Relaxed structures from a DFT study of CF3COOH adsorbed on bare monoclinic WO3(001)

They can include metastable forms and reference structures, such as a clean host or a free molecule. Learned potentials proposed many of the starting structures, and made any amorphous part.

A slab (C2F3HO98W32), relaxed in r2SCAN+rVV10 with the first 64 atoms held:
136
Lattice="10.4162 0 0 -0.0416 10.4161 0 0 0 37" pbc="T T F"
O 4.424 1.112 5
O 9.318 1.441 5.007
O 9.612 6.32 5
O 4.089 6.649 5.007
W 4.149 1.048 6.661
W 9.277 1.123 6.662
O 8.126 4.812 6.746
O 2.88 4.854 6.699
W 4.048 6.331 6.662
W 9.336 6.256 6.661
O 2.897 10.02 6.746
O 8.067 10.062 6.699
O 2.665 2.281 6.782
O 5.561 5.127 6.781
O 7.852 7.489 6.782
O 0.332 10.335 6.781
O 7.856 2.3 7.171
O 0.109 2.528 7.24
O 5.28 2.561 7.194
O 0.368 5.108 7.168
O 2.628 7.508 7.171
O 5.297 7.737 7.24
O 0.051 7.769 7.194
O 5.555 10.316 7.168
W 1.564 3.659 7.407
W 6.673 3.763 7.408
W 6.751 8.867 7.407
W 1.444 8.971 7.408
O 9.296 0.739 8.964
O 3.805 1.02 8.976
O 4.067 5.947 8.964
O 8.992 6.228 8.976
O 1.916 3.687 9.095
O 6.723 4.072 9.104
O 7.103 8.895 9.095
O 1.494 9.28 9.104
W 4.215 0.994 10.665
W 9.344 1.102 10.664
O 0.459 2.131 10.727
O 5.624 2.179 10.667
O 8.207 2.538 10.728
O 0.05 4.708 10.725
W 9.402 6.202 10.665
W 4.115 6.31 10.664
O 5.646 7.339 10.727
O 0.395 7.387 10.667
O 2.978 7.746 10.728
O 5.237 9.916 10.725
O 3.039 2.491 11.233
O 5.211 4.751 11.222
O 2.626 5.152 11.223
O 8.226 7.699 11.233
O -0.018 9.959 11.222
O 7.813 10.36 11.223
W 1.601 3.622 11.293
W 6.707 3.693 11.293
O 7.883 5.107 11.284
W 6.788 8.83 11.293
W 1.478 8.902 11.293
O 2.654 10.315 11.284
O 4.554 1.029 12.857
O 9.432 1.367 12.868
O 9.741 6.237 12.857
O 4.203 6.575 12.868
O 6.741 3.252 12.977
O 1.2 3.594 12.987
O 1.509 8.46 12.976
O 6.383 8.806 12.987
W 4.143 0.993 14.548
O 3.065 4.716 14.545
W 4.237 6.128 14.548
W 9.33 6.208 14.548
W 9.468 0.925 14.56
O 2.717 2.134 14.604
O 8.316 4.68 14.617
O 5.743 5.085 14.605
O 7.904 7.352 14.588
O 3.091 9.879 14.607
O 8.244 9.94 14.566
O 0.51 10.293 14.63
O 7.97 2.099 15.128
O 5.293 2.493 15.115
O 0.48 5.134 15.117
O 2.736 7.281 15.108
O 0.064 7.705 15.124
O 5.662 10.337 15.126
O 0.136 2.45 15.182
W 6.816 3.515 15.174
W 1.536 3.636 15.172
O 5.312 7.651 15.172
W 1.598 8.715 15.176
W 6.717 8.835 15.172
O 3.819 0.946 16.744
O 4.24 5.73 16.737
O 8.999 6.169 16.723
O 9.46 0.566 16.756
O 1.97 3.628 16.858
O 6.838 3.906 16.875
O 7.125 8.784 16.86
O 1.688 9.075 16.874
W 4.17 0.974 18.433
W 4.297 6.024 18.437
W 9.368 6.201 18.408
W 9.536 0.839 18.469
O 0.507 2.076 18.536
O 8.3 2.367 18.511
O 5.642 2.076 18.613
O 0.134 4.72 18.636
O 0.439 7.274 18.563
O 5.675 7.239 18.658
O 3.116 7.51 18.687
O 5.313 9.912 18.658
O 0.171 9.852 18.962
O 7.965 10.231 19.01
O 3.08 2.345 19.06
W 6.948 3.471 19.105
W 1.576 3.584 19.132
O 5.378 4.663 19.078
O 2.807 5.015 19.103
O 8.044 4.993 19.108
O 8.292 7.568 19.054
W 1.702 8.675 19.159
W 6.774 8.797 19.153
O 2.83 10.18 19.161
O 9.52 1.274 20.678
O 7.01 3.122 20.786
O 1.238 3.484 20.791
O 1.596 8.362 20.814
O 6.531 8.755 20.824
F 1.492 0.818 21.814
C 9.726 1.719 21.795
H 8.17 2.778 21.863
O 8.965 2.541 22.434
C 0.509 1.206 22.622
F 0.09 0.14 23.322
F 0.965 2.119 23.468

A slab (C2F3HO98W32), relaxed in r2SCAN+rVV10 with the first 64 atoms held:
136
Lattice="10.4162 0 0 -0.0416 10.4161 0 0 0 37" pbc="T T F"
O 4.424 1.112 5
O 9.318 1.441 5.007
O 9.612 6.32 5
O 4.089 6.649 5.007
W 4.149 1.048 6.661
W 9.277 1.123 6.662
O 8.126 4.812 6.746
O 2.88 4.854 6.699
W 4.048 6.331 6.662
W 9.336 6.256 6.661
O 2.897 10.02 6.746
O 8.067 10.062 6.699
O 2.665 2.281 6.782
O 5.561 5.127 6.781
O 7.852 7.489 6.782
O 0.332 10.335 6.781
O 7.856 2.3 7.171
O 0.109 2.528 7.24
O 5.28 2.561 7.194
O 0.368 5.108 7.168
O 2.628 7.508 7.171
O 5.297 7.737 7.24
O 0.051 7.769 7.194
O 5.555 10.316 7.168
W 1.564 3.659 7.407
W 6.673 3.763 7.408
W 6.751 8.867 7.407
W 1.444 8.971 7.408
O 9.296 0.739 8.964
O 3.805 1.02 8.976
O 4.067 5.947 8.964
O 8.992 6.228 8.976
O 1.916 3.687 9.095
O 6.723 4.072 9.104
O 7.103 8.895 9.095
O 1.494 9.28 9.104
W 4.215 0.994 10.665
W 9.344 1.102 10.664
O 0.459 2.131 10.727
O 5.624 2.179 10.667
O 8.207 2.538 10.728
O 0.05 4.708 10.725
W 9.402 6.202 10.665
W 4.115 6.31 10.664
O 5.646 7.339 10.727
O 0.395 7.387 10.667
O 2.978 7.746 10.728
O 5.237 9.916 10.725
O 3.039 2.491 11.233
O 5.211 4.751 11.222
O 2.626 5.152 11.223
O 8.226 7.699 11.233
O -0.018 9.959 11.222
O 7.813 10.36 11.223
W 1.601 3.622 11.293
W 6.707 3.693 11.293
O 7.883 5.107 11.284
W 6.788 8.83 11.293
W 1.478 8.902 11.293
O 2.654 10.315 11.284
O 4.554 1.029 12.857
O 9.432 1.367 12.868
O 9.741 6.237 12.857
O 4.203 6.575 12.868
O 6.745 3.247 12.975
O 1.2 3.592 12.988
O 1.514 8.459 12.976
O 6.388 8.797 12.987
W 9.469 0.915 14.548
W 4.149 0.995 14.548
W 4.244 6.12 14.547
O 8.25 9.928 14.55
O 2.714 2.129 14.593
O 3.067 4.715 14.551
O 8.327 4.673 14.627
O 5.75 5.081 14.602
W 9.342 6.202 14.56
O 7.916 7.344 14.621
O 3.096 9.879 14.607
O 0.514 10.289 14.615
O 7.97 2.08 15.12
O 5.291 2.494 15.11
O 0.493 5.123 15.125
O 2.749 7.289 15.122
O 0.079 7.7 15.124
O 5.667 10.338 15.109
O 0.131 2.442 15.179
W 6.826 3.507 15.174
W 1.539 3.618 15.171
O 5.325 7.647 15.18
W 1.607 8.718 15.175
W 6.721 8.837 15.174
O 9.462 0.528 16.735
O 3.821 0.946 16.745
O 4.255 5.723 16.713
O 9.05 6.156 16.766
O 1.976 3.565 16.859
O 6.855 3.869 16.874
O 7.122 8.847 16.864
O 1.676 9.112 16.87
W 9.513 0.826 18.433
W 4.164 0.982 18.437
W 4.305 6.046 18.407
O 0.17 4.667 18.515
W 9.386 6.206 18.468
O 0.468 7.301 18.484
O 5.636 2.082 18.61
O 8.326 2.31 18.65
O 5.68 7.26 18.612
O 3.124 7.529 18.64
O 0.484 2.027 18.677
O 5.32 9.932 18.684
O 2.803 5.025 19.04
O 8.267 7.598 18.962
O 0.147 9.868 19.047
O 3.072 2.347 19.069
W 1.573 3.607 19.105
O 5.372 4.687 19.069
O 8.042 4.966 19.071
W 1.691 8.674 19.131
O 7.994 10.245 19.121
W 6.921 3.48 19.157
W 6.773 8.805 19.159
O 2.823 10.18 19.158
O 9.852 6.138 20.675
O 6.899 3.184 20.82
O 1.274 3.649 20.795
O 1.612 8.286 20.78
O 6.511 8.678 20.822
C 10.283 6.359 21.794
F 9.375 8.54 21.794
H 0.925 4.806 21.885
O 0.681 5.603 22.449
C 9.76 7.563 22.608
F 8.692 7.143 23.304
F 0.25 8.027 23.458

A slab (C2F3HO98W32), relaxed in r2SCAN+rVV10 with the first 64 atoms held:
136
Lattice="10.4162 0 0 -0.0416 10.4161 0 0 0 37" pbc="T T F"
O 4.424 1.112 5
O 9.318 1.441 5.007
O 9.612 6.32 5
O 4.089 6.649 5.007
W 4.149 1.048 6.661
W 9.277 1.123 6.662
O 8.126 4.812 6.746
O 2.88 4.854 6.699
W 4.048 6.331 6.662
W 9.336 6.256 6.661
O 2.897 10.02 6.746
O 8.067 10.062 6.699
O 2.665 2.281 6.782
O 5.561 5.127 6.781
O 7.852 7.489 6.782
O 0.332 10.335 6.781
O 7.856 2.3 7.171
O 0.109 2.528 7.24
O 5.28 2.561 7.194
O 0.368 5.108 7.168
O 2.628 7.508 7.171
O 5.297 7.737 7.24
O 0.051 7.769 7.194
O 5.555 10.316 7.168
W 1.564 3.659 7.407
W 6.673 3.763 7.408
W 6.751 8.867 7.407
W 1.444 8.971 7.408
O 9.296 0.739 8.964
O 3.805 1.02 8.976
O 4.067 5.947 8.964
O 8.992 6.228 8.976
O 1.916 3.687 9.095
O 6.723 4.072 9.104
O 7.103 8.895 9.095
O 1.494 9.28 9.104
W 4.215 0.994 10.665
W 9.344 1.102 10.664
O 0.459 2.131 10.727
O 5.624 2.179 10.667
O 8.207 2.538 10.728
O 0.05 4.708 10.725
W 9.402 6.202 10.665
W 4.115 6.31 10.664
O 5.646 7.339 10.727
O 0.395 7.387 10.667
O 2.978 7.746 10.728
O 5.237 9.916 10.725
O 3.039 2.491 11.233
O 5.211 4.751 11.222
O 2.626 5.152 11.223
O 8.226 7.699 11.233
O -0.018 9.959 11.222
O 7.813 10.36 11.223
W 1.601 3.622 11.293
W 6.707 3.693 11.293
O 7.883 5.107 11.284
W 6.788 8.83 11.293
W 1.478 8.902 11.293
O 2.654 10.315 11.284
O 4.554 1.029 12.857
O 9.432 1.367 12.868
O 9.741 6.237 12.857
O 4.203 6.575 12.868
O 6.747 3.252 12.976
O 1.198 3.595 12.988
O 1.514 8.459 12.976
O 6.384 8.799 12.987
W 9.466 0.912 14.547
W 4.147 0.998 14.547
O 3.065 4.716 14.55
W 4.24 6.123 14.548
O 8.246 9.927 14.539
O 2.712 2.131 14.586
O 8.325 4.679 14.639
O 5.746 5.082 14.613
W 9.341 6.209 14.56
O 7.912 7.345 14.61
O 3.095 9.88 14.61
O 0.514 10.289 14.615
O 7.97 2.082 15.117
O 5.291 2.494 15.104
O 0.489 5.123 15.128
O 2.746 7.288 15.119
O 0.076 7.702 15.121
O 5.665 10.338 15.117
O 0.132 2.441 15.182
W 6.826 3.509 15.176
W 1.535 3.62 15.167
O 5.322 7.649 15.18
W 1.607 8.721 15.179
W 6.718 8.837 15.172
O 9.45 0.512 16.719
O 3.812 0.962 16.736
O 4.241 5.738 16.727
O 9.046 6.183 16.775
O 1.981 3.574 16.855
O 6.848 3.857 16.878
O 7.137 8.831 16.858
O 1.674 9.104 16.874
W 9.519 0.829 18.414
W 4.158 0.977 18.427
W 4.306 6.049 18.423
O 0.168 4.671 18.503
W 9.383 6.21 18.478
O 0.459 7.307 18.525
O 0.49 2.03 18.605
O 5.636 2.074 18.633
O 5.679 7.258 18.617
O 5.319 9.926 18.624
O 8.329 2.307 18.654
O 3.117 7.523 18.694
O 8.259 7.59 19.009
O 3.072 2.351 19.052
W 1.576 3.608 19.082
O 5.369 4.683 19.075
O 2.8 5.02 19.058
O 8.039 4.958 19.058
W 6.771 8.818 19.148
O 0.145 9.882 19.051
O 7.992 10.245 19.1
W 6.917 3.472 19.158
W 1.686 8.678 19.166
O 2.828 10.186 19.156
O 9.859 6.06 20.698
O 6.921 3.197 20.827
O 1.236 3.575 20.768
O 1.606 8.353 20.82
O 6.469 8.749 20.807
C 9.511 5.655 21.799
F 7.228 6.146 21.833
H 0.311 4.219 21.853
O 10.029 4.666 22.437
C 8.35 6.36 22.532
F 8.589 7.669 22.576
F 8.179 5.906 23.766

A slab (C2F3HO98W32), relaxed in r2SCAN+rVV10 with the first 64 atoms held:
136
Lattice="10.4162 0 0 -0.0416 10.4161 0 0 0 37" pbc="T T F"
O 4.424 1.112 5
O 9.318 1.441 5.007
O 9.612 6.32 5
O 4.089 6.649 5.007
W 4.149 1.048 6.661
W 9.277 1.123 6.662
O 8.126 4.812 6.746
O 2.88 4.854 6.699
W 4.048 6.331 6.662
W 9.336 6.256 6.661
O 2.897 10.02 6.746
O 8.067 10.062 6.699
O 2.665 2.281 6.782
O 5.561 5.127 6.781
O 7.852 7.489 6.782
O 0.332 10.335 6.781
O 7.856 2.3 7.171
O 0.109 2.528 7.24
O 5.28 2.561 7.194
O 0.368 5.108 7.168
O 2.628 7.508 7.171
O 5.297 7.737 7.24
O 0.051 7.769 7.194
O 5.555 10.316 7.168
W 1.564 3.659 7.407
W 6.673 3.763 7.408
W 6.751 8.867 7.407
W 1.444 8.971 7.408
O 9.296 0.739 8.964
O 3.805 1.02 8.976
O 4.067 5.947 8.964
O 8.992 6.228 8.976
O 1.916 3.687 9.095
O 6.723 4.072 9.104
O 7.103 8.895 9.095
O 1.494 9.28 9.104
W 4.215 0.994 10.665
W 9.344 1.102 10.664
O 0.459 2.131 10.727
O 5.624 2.179 10.667
O 8.207 2.538 10.728
O 0.05 4.708 10.725
W 9.402 6.202 10.665
W 4.115 6.31 10.664
O 5.646 7.339 10.727
O 0.395 7.387 10.667
O 2.978 7.746 10.728
O 5.237 9.916 10.725
O 3.039 2.491 11.233
O 5.211 4.751 11.222
O 2.626 5.152 11.223
O 8.226 7.699 11.233
O -0.018 9.959 11.222
O 7.813 10.36 11.223
W 1.601 3.622 11.293
W 6.707 3.693 11.293
O 7.883 5.107 11.284
W 6.788 8.83 11.293
W 1.478 8.902 11.293
O 2.654 10.315 11.284
O 4.554 1.029 12.857
O 9.432 1.367 12.868
O 9.741 6.237 12.857
O 4.203 6.575 12.868
O 6.739 3.248 12.976
O 1.205 3.587 12.988
O 1.505 8.46 12.978
O 6.398 8.79 12.989
W 4.156 0.976 14.549
O 3.071 4.714 14.548
W 4.239 6.125 14.548
W 9.464 0.921 14.55
O 2.722 2.121 14.607
O 8.33 4.668 14.617
O 5.748 5.084 14.603
W 9.352 6.183 14.562
O 7.924 7.334 14.643
O 3.095 9.87 14.592
O 8.257 9.925 14.555
O 0.514 10.294 14.622
O 7.966 2.084 15.113
O 5.29 2.488 15.121
O 0.504 5.122 15.116
O 2.742 7.295 15.114
O 0.076 7.699 15.133
O 5.68 10.331 15.101
O 0.133 2.445 15.179
W 6.814 3.509 15.169
W 1.55 3.608 15.175
O 5.327 7.649 15.18
W 1.595 8.72 15.173
W 6.734 8.824 15.181
O 9.45 0.56 16.733
O 3.838 0.884 16.731
O 4.234 5.754 16.709
O 9.082 6.105 16.79
O 1.984 3.567 16.86
O 6.855 3.89 16.864
O 7.133 8.832 16.872
O 1.666 9.116 16.873
W 4.217 0.928 18.414
W 9.476 0.891 18.426
W 4.263 6.1 18.399
O 5.647 2.081 18.523
W 9.439 6.134 18.488
O 0.474 7.304 18.475
O 8.307 2.321 18.622
O 0.193 4.65 18.583
O 5.684 7.255 18.636
O 3.103 7.55 18.6
O 0.495 2.021 18.69
O 5.351 9.912 18.696
O 8.3 7.555 19.012
O 3.118 2.318 19.073
W 6.849 3.523 19.138
O 5.349 4.701 19.056
O 8.035 4.948 19.086
O 2.815 5.032 19.064
W 1.631 8.727 19.099
O 0.138 9.884 19.051
O 2.823 10.175 19.131
O 8.014 10.23 19.124
W 1.652 3.555 19.153
W 6.841 8.755 19.179
O 9.881 6.111 20.728
O 6.796 3.15 20.784
O 1.362 3.578 20.822
O 1.615 8.32 20.766
O 6.561 8.664 20.841
C 10.359 5.839 21.818
H 1.234 7.21 21.809
F 9.201 3.782 21.944
O 0.917 6.453 22.397
C 9.719 4.743 22.699
F 8.724 5.319 23.395
F 0.169 4.217 23.554
